Relaxed surfaces of KLa2Se3 (P-3m1)

Miller indices refer to the conventional cell with roughly a = 4.4 Å, c = 11.0 Å. A slab's termination, or an adsorbate's site, needn't be the most stable one. Unless it was free, the lattice is the bulk crystal's, which may come from another functional.

A (0001) slab (2 K, 4 La and 6 Se atoms), relaxed in r2SCAN+rVV10:
12
Lattice="4.346 0 0 0 7.5275 0 0 0 26.7881" pbc="T T F"
K 0 7.504 8.095
Se 2.173 1.247 9.94
Se 0 5.024 9.984
La 0 2.529 11.577
La 2.173 6.252 11.613
Se 0 0.022 13.392
Se 2.173 3.742 13.396
La 2.173 1.235 15.211
La 0 5.039 15.175
Se 0 2.517 16.848
Se 2.173 6.267 16.804
K 2.173 3.788 18.693

A (10-12) slab (5 K, 10 La and 15 Se atoms), relaxed in r2SCAN+rVV10:
30
Lattice="4.346 0 0 0 13.4515 0 0 0 28.4335" pbc="T T F"
Se 2.173 6.68 7.75
Se 2.173 2.553 7.934
K 0 9.249 7.875
La 0 4.76 8.096
Se 2.173 11.808 8.051
La 0 0.385 8.261
Se 0 4.671 10.982
La 2.173 2.551 11.092
K 2.173 7.172 11.061
La 2.173 11.712 11.105
Se 0 0.414 11.189
Se 0 9.635 11.201
Se 2.173 2.557 14.106
La 0 0.499 14.219
K 0 5.027 14.217
La 0 9.554 14.215
Se 2.173 11.752 14.217
Se 2.173 7.497 14.327
Se 0 0.418 17.232
Se 0 9.639 17.245
La 2.173 7.502 17.341
La 2.173 11.792 17.328
K 2.173 2.882 17.373
Se 0 5.382 17.452
La 0 9.668 20.173
La 0 5.293 20.338
Se 2.173 11.696 20.383
Se 2.173 7.5 20.499
K 0 0.805 20.559
Se 2.173 3.374 20.683

A (10-13) slab (10 K, 20 La and 30 Se atoms), relaxed in r2SCAN+rVV10:
60
Lattice="8.692 0 0 2.173 15.8673 0 0 0 28.8616" pbc="T T F"
K 8.692 0.398 7.832
Se 2.159 2.598 8.427
Se 6.533 2.597 8.426
La 4.346 4.483 9.013
La 8.691 4.529 9.028
Se 2.183 6.683 9.13
Se 6.509 6.685 9.13
La 4.343 8.788 9.725
La 8.695 8.786 9.724
Se 6.521 10.734 9.726
Se 2.171 10.755 9.708
K 4.384 13.156 10.424
K 8.654 13.156 10.424
Se 2.173 15.584 10.995
Se 6.519 15.61 11.071
La 2.188 1.8 11.363
La 6.504 1.8 11.363
Se 4.346 3.906 11.89
Se 8.692 3.901 11.884
La 2.177 6.026 12.227
La 6.515 6.027 12.226
Se 4.345 8.128 12.54
Se 8.693 8.126 12.538
K 2.173 10.545 13.073
K 6.519 10.538 13.083
Se 4.345 12.916 13.68
Se 8.693 12.916 13.681
La 2.173 14.96 13.985
La 6.519 14.957 13.991
Se 2.173 1.238 14.431
Se 6.519 1.238 14.431
La 4.346 3.383 14.877
La 8.692 3.387 14.871
Se 2.174 5.427 15.182
Se 6.518 5.427 15.181
K 4.346 7.798 15.788
K 8.692 7.805 15.779
Se 2.174 10.216 16.321
Se 6.518 10.218 16.324
La 4.342 12.317 16.635
La 8.696 12.316 16.636
Se 2.173 14.437 16.972
Se 6.519 14.443 16.978
La 2.158 0.676 17.499
La 6.534 0.676 17.499
Se 8.692 2.734 17.791
Se 4.346 2.759 17.867
K 2.135 5.187 18.437
K 6.557 5.187 18.437
Se 8.69 7.61 19.136
La 2.176 9.555 19.137
La 6.516 9.557 19.138
Se 4.348 7.588 19.154
Se 4.336 11.66 19.732
Se 8.702 11.658 19.731
La 6.52 13.814 19.834
La 2.173 13.861 19.848
Se 4.36 15.745 20.435
Se 8.678 15.746 20.435
K 4.346 2.078 21.03

A (10-11) slab (8 K, 16 La and 24 Se atoms), relaxed in r2SCAN+rVV10:
48
Lattice="8.692 0 0 2.173 11.7663 0 0 0 29.9039" pbc="T T F"
K 2.175 11.387 7.748
Se 4.313 9.122 8.245
Se 8.726 9.129 8.254
La 6.52 7.484 9.102
La 2.172 7.409 9.155
Se 4.366 5.287 9.61
Se 8.673 5.284 9.593
La 2.181 3.314 10.474
La 6.513 3.31 10.483
Se 8.695 1.27 10.643
Se 4.344 1.324 10.749
K 4.387 10.613 11.258
K 8.653 10.616 11.264
Se 6.522 8.147 11.922
Se 2.171 8.166 11.946
La 4.342 6.168 12.666
La 8.696 6.157 12.658
Se 2.176 4.11 13.26
Se 6.516 4.117 13.274
La 4.346 1.995 13.741
La 8.693 1.994 13.718
Se 6.524 0.002 14.362
Se 4.342 11.763 14.353
K 6.521 9.357 14.945
K 2.171 9.36 14.959
Se 8.687 6.949 15.542
Se 4.35 6.954 15.551
La 2.173 4.956 16.163
La 6.518 4.957 16.186
Se 4.343 2.84 16.644
Se 8.695 2.834 16.63
La 2.177 0.782 17.238
La 6.515 0.794 17.245
Se 2.17 10.57 17.982
Se 6.521 10.551 17.958
K 4.305 8.103 18.646
K 8.731 8.101 18.64
Se 2.175 5.626 19.155
Se 6.516 5.68 19.261
La 4.338 3.636 19.43
La 8.698 3.64 19.421
Se 2.153 1.664 20.294
Se 6.537 1.667 20.311
La 6.52 11.308 20.749
La 2.172 11.232 20.802
Se 4.379 9.595 21.659
Se 8.658 9.588 21.65
K 6.516 7.33 22.156

A (10-13) slab (5 K, 10 La and 15 Se atoms), relaxed in r2SCAN+rVV10 with the first 9 atoms held:
30
Lattice="4.346 0 0 2.173 15.8673 0 0 0 28.2196" pbc="T T F"
La 2.173 6.064 12.176
Se 4.346 8.114 12.467
K 2.173 10.511 13.109
Se 4.346 12.908 13.751
La 2.173 14.958 14.041
Se 2.173 1.238 14.431
La 4.346 3.386 14.82
Se 2.173 5.436 15.111
K 4.346 7.832 15.753
K 4.346 0.366 7.948
Se 2.173 2.553 8.345
La 4.346 4.525 9.02
Se 2.173 6.692 9.06
La 4.346 8.78 9.655
Se 2.173 10.762 9.684
K 4.346 13.095 10.551
Se 2.173 15.579 11.042
La 2.173 1.843 11.38
Se 4.346 3.929 11.871
Se 2.173 10.239 16.353
La 4.346 12.321 16.672
Se 2.173 14.462 17.046
La 2.173 0.752 17.533
Se 4.346 2.776 17.749
K 2.173 5.135 18.527
Se 4.346 7.617 19.095
La 2.173 9.542 19.164
Se 4.346 11.67 19.757
La 2.173 13.884 19.933
Se 4.346 15.741 20.377

A (10-14) slab (5 K, 10 La and 15 Se atoms), relaxed in r2SCAN+rVV10 with the first 12 atoms held:
30
Lattice="4.346 0 0 0 18.7331 0 0 0 28.1048" pbc="T T F"
Se 0 3.317 12.3
K 0 12.684 12.3
La 2.173 5.388 12.988
Se 2.173 14.966 13.274
Se 0 7.377 13.565
La 0 16.954 13.851
Se 2.173 0.292 14.539
K 2.173 9.659 14.539
La 0 2.364 15.228
Se 0 11.941 15.513
Se 2.173 4.352 15.805
La 2.173 13.93 16.09
K 0 0.314 7.877
Se 2.173 2.467 8.707
La 0 4.333 9.579
Se 2.173 6.473 9.994
K 2.173 15.819 10.147
La 0 8.471 10.892
Se 0 18.003 10.973
Se 2.173 10.414 11.239
La 2.173 1.318 11.583
Se 0 16.02 16.763
K 0 6.506 16.983
La 2.173 18.167 17.599
Se 2.173 8.933 17.808
Se 0 1.307 17.953
La 0 10.822 18.185
Se 2.173 12.852 19.042
La 0 15.014 19.54
Se 2.173 16.769 20.234

A (10-10) slab (4 K, 8 La and 12 Se atoms), relaxed in r2SCAN+rVV10 with the first 12 atoms held:
24
Lattice="4.346 0 0 0 11.1481 0 0 0 31.9495" pbc="T T F"
Se 2.173 2.141 12.838
La 2.173 7.36 12.838
K 0 0 14.093
Se 0 5.574 14.093
La 2.173 3.788 15.347
Se 2.173 9.007 15.347
Se 0 2.141 16.602
La 0 7.36 16.602
K 2.173 0 17.857
Se 2.173 5.574 17.857
La 0 3.788 19.111
Se 0 9.007 19.111
Se 2.173 8.838 7.928
La 0 7.448 9.097
Se 2.173 5.481 10.281
K 2.173 11.011 10.257
Se 0 9.046 11.58
La 0 3.938 11.764
La 2.173 7.21 20.185
Se 2.173 2.102 20.369
K 0 0.137 21.692
Se 0 5.667 21.669
La 2.173 3.7 22.853
Se 0 2.31 24.022

A (10-11) slab (4 K, 8 La and 12 Se atoms), relaxed in r2SCAN+rVV10 with the first 9 atoms held:
24
Lattice="4.346 0 0 2.173 11.7663 0 0 0 29.4001" pbc="T T F"
La 4.346 6.171 12.552
Se 2.173 4.077 13.169
La 4.346 1.984 13.786
Se 2.173 0.022 14.448
K 2.173 9.358 14.952
Se 4.346 6.929 15.456
La 2.173 4.967 16.118
Se 4.346 2.873 16.735
La 2.173 0.78 17.352
K 2.173 11.455 7.87
Se 4.346 9.193 8.237
La 2.173 7.397 9.125
Se 4.346 5.281 9.501
La 2.173 3.322 10.383
Se 4.346 1.262 10.717
K 4.346 10.611 11.378
Se 2.173 8.188 11.899
Se 2.173 10.593 18.038
K 4.346 8.117 18.744
Se 2.173 5.654 19.081
La 4.346 3.731 19.527
Se 2.173 1.735 20.337
La 2.173 11.24 20.914
Se 4.346 9.627 21.666
